Relaxed structures: R-3m TlErS2(0001) on Pbam Pb3O4(110)

6 cells of TlErS2(0001) on 2 of Pb3O4(110), with [1-100] along [001]; the film is strained by +1.4% and +0.7% in the plane and −0.7% along its normal. The learned potential PET-MAD placed the film on the substrate, for up to three pairs of terminations. DFT then relaxed up to 6 Å on each side of the interface, with the rest of the substrate held and the rest of the film rigid, and the same atoms of each slab alone.

The interface (18 Er, 64 O, 48 Pb, 36 S and 18 Tl atoms), relaxed in r2SCAN+rVV10:
184
Lattice="6.878 0 0 0 12.0012 0 0 0 60.48" pbc="T T F"
O 3.436 10.559 7.908
O 6.875 10.559 7.908
Pb 1.721 3.037 8.044
Pb 5.16 3.037 8.044
Pb 1.718 9.082 8.125
Pb 5.157 9.082 8.125
O 1.721 5.42 8.402
O 5.16 5.42 8.402
O 1.72 1.005 9.373
O 5.159 1.005 9.373
O 0.003 3.388 9.501
O 3.442 3.388 9.501
Pb 0.001 5.602 9.741
Pb 3.44 5.602 9.741
Pb 3.438 11.629 9.733
Pb 6.877 11.629 9.733
O 0 7.763 10.013
O 3.439 7.763 10.013
O 1.717 10.24 10.159
O 5.156 10.24 10.159
O 1.72 5.706 11.193
O 5.159 5.706 11.193
Pb 1.72 2.165 11.522
Pb 5.159 2.165 11.522
Pb 1.719 8.104 11.568
Pb 5.158 8.104 11.568
O 0.001 0.591 11.668
O 3.44 0.591 11.668
O 0 6.723 13.467
O 3.439 6.723 13.467
Pb 1.72 11.207 13.585
Pb 5.159 11.207 13.585
Pb 1.72 5.146 13.672
Pb 5.159 5.146 13.672
O 1.72 1.618 13.966
O 5.159 1.618 13.966
O 1.72 9.086 14.977
O 5.159 9.086 14.977
O 0 11.577 15.132
O 3.439 11.577 15.132
Pb 0 1.723 15.384
Pb 3.439 1.723 15.384
Pb 0 7.724 15.384
Pb 3.439 7.724 15.384
O 0 3.872 15.636
O 3.439 3.872 15.636
O 1.72 6.362 15.791
O 5.159 6.362 15.791
O 1.72 1.829 16.802
O 5.159 1.829 16.802
Pb 1.72 10.302 17.096
Pb 5.159 10.302 17.096
Pb 1.72 4.242 17.183
Pb 5.159 4.242 17.183
O 0 8.726 17.301
O 3.439 8.726 17.301
O 0 2.861 19.074
O 3.439 2.861 19.074
Pb 1.72 7.345 19.192
Pb 5.159 7.345 19.192
Pb 1.72 1.284 19.279
Pb 5.159 1.284 19.279
O 1.72 9.757 19.573
O 5.159 9.757 19.573
O 1.72 5.224 20.584
O 5.159 5.224 20.584
O 0 7.715 20.738
O 3.439 7.715 20.738
Pb 0 3.862 20.991
Pb 3.439 3.862 20.991
Pb 0 9.863 20.991
Pb 3.439 9.863 20.991
O 0 0.009 21.243
O 3.439 0.009 21.243
O 1.72 2.5 21.397
O 5.159 2.5 21.397
O 1.72 9.968 22.408
O 5.159 9.968 22.408
Pb 1.72 6.44 22.702
Pb 5.159 6.44 22.702
Pb 1.72 0.38 22.789
Pb 5.159 0.38 22.789
O 0 4.864 22.908
O 3.439 4.864 22.908
O 0.005 10.984 24.689
O 3.445 10.969 24.7
Pb 1.723 3.512 24.777
Pb 5.174 3.51 24.777
Pb 1.719 9.414 24.867
Pb 5.168 9.412 24.87
O 1.721 5.877 25.183
O 5.172 5.876 25.183
O 1.722 1.328 26.172
O 5.17 1.332 26.173
O 3.449 3.825 26.33
O 0.008 3.825 26.359
Pb 0.01 5.983 26.648
Pb 3.449 5.981 26.632
Pb 3.447 11.946 26.622
Pb 0.006 11.965 26.615
O 3.454 8.18 26.839
O 0.011 8.182 26.907
O 1.718 10.584 26.996
O 5.176 10.582 26.998
O 1.737 6.152 27.983
O 5.163 6.151 27.988
Pb 1.746 2.52 28.186
Pb 5.141 2.518 28.189
Pb 1.752 8.544 28.337
Pb 5.151 8.536 28.338
O 3.444 1.005 28.442
O 0.004 1.022 28.467
Tl 0.048 11.208 30.796
Tl 0.043 6.976 31.028
Tl 0.03 3.227 31.122
S 1.244 1.138 32.777
S 1.265 9.087 32.784
S 4.76 11.126 32.82
S 4.732 3.138 32.897
S 1.259 5.123 32.886
S 4.747 7.098 32.878
Er 2.451 11.106 34.215
Er 5.849 1.097 34.303
Er 2.442 3.1 34.311
Er 2.45 7.15 34.298
Er 5.868 9.135 34.28
Er 5.841 5.128 34.38
S 3.541 1.094 35.737
S 3.56 9.144 35.735
S 0.175 11.119 35.738
S 0.154 3.101 35.779
S 3.532 5.119 35.781
S 0.159 7.141 35.782
Tl 1.272 1.124 38.006
Tl 4.711 3.124 38.006
Tl 1.272 5.124 38.006
Tl 4.711 7.125 38.006
Tl 1.272 9.125 38.006
Tl 4.711 11.125 38.006
S 5.86 1.124 40.255
S 2.421 3.124 40.255
S 5.86 5.124 40.255
S 2.421 7.124 40.255
S 5.86 9.125 40.255
S 2.421 11.125 40.255
Er 3.565 1.124 41.716
Er 0.126 3.124 41.716
Er 3.565 5.124 41.716
Er 0.126 7.125 41.716
Er 3.565 9.125 41.716
Er 0.126 11.125 41.716
S 1.268 1.124 43.178
S 4.707 3.124 43.178
S 1.268 5.124 43.178
S 4.707 7.125 43.178
S 1.268 9.125 43.178
S 4.707 11.125 43.178
Tl 5.858 1.124 45.427
Tl 2.419 3.124 45.427
Tl 5.858 5.124 45.427
Tl 2.419 7.125 45.427
Tl 5.858 9.125 45.427
Tl 2.419 11.125 45.427
S 3.594 1.125 47.687
S 0.076 3.126 47.665
S 3.594 5.125 47.687
S 0.076 7.126 47.665
S 3.594 9.126 47.687
S 0.076 11.127 47.665
Er 1.277 1.124 49.139
Er 1.277 5.124 49.139
Er 1.277 9.124 49.139
Er 4.68 3.122 49.222
Er 4.68 7.123 49.222
Er 4.68 11.123 49.222
S 2.365 3.127 50.642
S 2.365 7.127 50.642
S 2.365 11.128 50.642
S 5.888 1.123 50.71
S 5.888 5.123 50.71
S 5.888 9.124 50.71
Tl 0.227 3.125 52.572
Tl 0.227 7.126 52.572
Tl 0.227 11.126 52.572

The strained slab of R-3m TlErS2(0001) alone (18 Er, 36 S and 18 Tl atoms), relaxed in r2SCAN+rVV10:
72
Lattice="6.878 0 0 0 12.0012 0 0 0 35.84" pbc="T T F"
Tl 0.05 3.139 7.16
Tl 0.05 7.139 7.16
Tl 0.05 11.14 7.16
S 1.26 1.138 8.991
S 1.26 5.138 8.991
S 1.26 9.139 8.991
S 4.77 3.138 9.056
S 4.77 7.139 9.056
S 4.77 11.139 9.056
Er 5.869 1.138 10.512
Er 2.462 3.138 10.455
Er 5.869 5.138 10.512
Er 2.461 7.139 10.455
Er 5.869 9.139 10.512
Er 2.462 11.139 10.455
S 3.554 1.138 11.934
S 3.554 5.138 11.934
S 3.554 9.139 11.934
S 0.182 3.138 11.958
S 0.182 7.138 11.958
S 0.182 11.139 11.958
Tl 1.286 1.136 14.195
Tl 4.726 3.136 14.195
Tl 1.286 5.137 14.195
Tl 4.726 7.137 14.195
Tl 1.286 9.137 14.195
Tl 4.726 11.137 14.195
S 5.874 1.136 16.444
S 2.435 3.136 16.444
S 5.874 5.136 16.444
S 2.435 7.136 16.444
S 5.874 9.137 16.444
S 2.435 11.137 16.444
Er 3.579 1.136 17.905
Er 0.14 3.136 17.905
Er 3.579 5.137 17.905
Er 0.14 7.137 17.905
Er 3.579 9.137 17.905
Er 0.14 11.137 17.905
S 1.282 1.136 19.366
S 4.721 3.136 19.366
S 1.282 5.136 19.366
S 4.721 7.137 19.366
S 1.282 9.137 19.366
S 4.721 11.137 19.366
Tl 5.872 1.136 21.616
Tl 2.433 3.136 21.616
Tl 5.872 5.137 21.616
Tl 2.433 7.137 21.616
Tl 5.872 9.137 21.616
Tl 2.433 11.137 21.616
S 3.608 1.137 23.875
S 0.091 3.138 23.854
S 3.608 5.137 23.875
S 0.091 7.139 23.854
S 3.608 9.138 23.875
S 0.091 11.139 23.854
Er 1.291 1.136 25.328
Er 1.291 5.136 25.328
Er 1.291 9.137 25.328
Er 4.695 3.134 25.41
Er 4.695 7.135 25.41
Er 4.695 11.135 25.41
S 2.379 3.139 26.831
S 2.379 7.139 26.831
S 2.379 11.14 26.831
S 5.903 1.135 26.899
S 5.903 5.135 26.899
S 5.903 9.136 26.899
Tl 0.241 3.137 28.761
Tl 0.241 7.138 28.761
Tl 0.241 11.138 28.761
